Relaxed point defects in K6Ir2O9 (P21/c)

Each is one defect in a periodic cell, named by the atoms that it adds and removes. Nearby atoms may have rearranged, and its site needn't be the most stable one. Unless it was free, the lattice is the bulk crystal's, which may come from another functional.

One O vacancy (Ir16K48O71), relaxed in r2SCAN:
135
Lattice="1.4696 0 -12.0807 -12.3849 0 -0.0069 -10.9153 15.9869 -12.0876" pbc="T T T"
O -19.398 13.593 -21.479
O -13.209 13.625 -21.477
K -9.642 14.093 -21.251
K -15.824 14.114 -21.246
O -14.468 11.921 -19.937
O -8.272 11.89 -19.935
O -18.126 11.289 -19.833
O -11.933 11.339 -19.832
O -17.174 14.712 -19.17
O -10.907 14.663 -19.113
K -19.467 13.903 -18.336
K -13.234 13.89 -18.324
K -7.085 9.688 -18.069
K -13.275 9.76 -18.055
K -16.403 12.309 -18.119
K -10.192 12.269 -18.097
O -11.504 7.94 -16.862
O -5.352 7.901 -16.853
O -8.889 7.815 -16.839
O -15.125 7.931 -16.817
O -12.295 12.145 -16.356
O -18.464 12.164 -16.353
O -14.648 13.316 -16.151
O -8.443 13.307 -16.141
O -7.749 10.347 -15.491
O -13.982 10.359 -15.47
K -20.107 15.9 -15.386
K -13.907 15.888 -15.356
K -10.312 6.056 -15.256
K -4.161 6.093 -15.159
K -16.607 9.884 -15.23
K -10.371 9.862 -15.233
Ir -13.759 12.103 -15.139
Ir -7.548 12.092 -15.139
Ir -7.36 4.082 -15.037
Ir -13.514 4.156 -15.032
K -10.771 14.049 -14.99
K -16.963 14.056 -14.956
K -13.395 7.875 -14.853
K -7.206 7.867 -14.833
O -12.61 5.34 -14.009
O -6.499 5.318 -14.029
O -8.868 4.156 -13.881
O -9.02 12.026 -13.929
O -15.225 12.06 -13.919
O -2.596 4.181 -13.812
O -18.873 12.601 -13.791
O -12.689 12.626 -13.798
O -18.395 15.842 -13.372
O -12.209 15.848 -13.407
O -21.975 15.918 -13.383
O -15.782 15.939 -13.331
O -9.482 7.984 -13.244
O -11.731 9.332 -13.151
O -15.649 7.933 -13.144
O -17.886 9.293 -13.095
K -14.023 10.084 -12.291
K -7.814 10.067 -12.291
K -7.911 1.813 -12.087
K -1.653 1.795 -12.142
K -4.741 4.239 -12.103
K -10.972 4.356 -12.146
Ir -4.775 7.947 -12.05
Ir -10.95 8.028 -12.105
K -17.138 11.669 -12.059
K -10.946 11.685 -12.074
Ir -10.932 15.959 -12.092
Ir -4.744 0.015 -12.04
K -20.198 14.209 -12.008
K -14.016 14.205 -11.998
K -7.933 5.811 -11.897
K -14.089 5.924 -11.866
O -4.047 6.606 -11.015
O -10.153 6.757 -11.035
O -12.434 8.041 -10.985
O -6.293 7.963 -10.98
O 0.116 0.029 -10.793
O -9.657 0.077 -10.768
O -6.089 0.082 -10.756
O -3.474 0.16 -10.718
O -9.264 3.545 -10.486
O -3.038 3.317 -10.315
O -12.887 3.91 -10.299
O -19.209 11.795 -10.306
O -13.026 11.823 -10.31
O -6.697 3.862 -10.235
O -9.185 10.645 -10.094
O -15.391 10.678 -10.096
K -8.466 8.056 -9.353
K -11.053 1.981 -9.273
K -14.685 8.089 -9.346
K -4.954 1.982 -9.075
Ir -8.153 3.846 -9.065
Ir -8.281 11.841 -9.078
Ir -14.479 11.873 -9.083
Ir -1.922 3.865 -9.023
K -11.496 6.057 -8.999
K -17.71 9.85 -8.957
K -11.513 9.889 -8.952
K -7.965 0.095 -8.821
K -1.714 0.118 -8.78
K -5.257 5.862 -8.828
O -14.109 5.62 -8.736
O -13.359 2.687 -8.029
O -9.606 3.924 -7.904
O -3.331 3.814 -7.748
O -7.002 4.063 -7.642
O -10.3 7.94 -7.372
O -6.753 7.896 -7.396
O -12.918 8.084 -7.388
O -16.52 7.991 -7.346
O -3.978 0.019 -7.151
O -10.154 0.055 -7.212
K -8.467 6.047 -6.159
K -11.646 3.733 -6.075
K -14.738 6.233 -6.138
Ir -11.634 7.944 -6.075
Ir -5.479 7.936 -6.058
Ir -11.602 0.035 -6.049
Ir -5.466 0.025 -6.038
K -8.499 2.262 -5.929
K -2.333 2.075 -5.812
K -5.294 3.746 -5.839
O -10.817 1.382 -5.062
O -4.65 1.292 -4.972
O -6.952 0.037 -4.926
O -0.675 0.017 -4.888
O -9.851 4.564 -4.352
O -13.533 4.094 -4.189
O -3.641 4.808 -4.244
O -7.317 4.009 -4.107
K -6.037 1.828 -2.888
K -12.159 1.903 -2.925
O -2.413 2.396 -2.663
O -8.624 2.35 -2.562
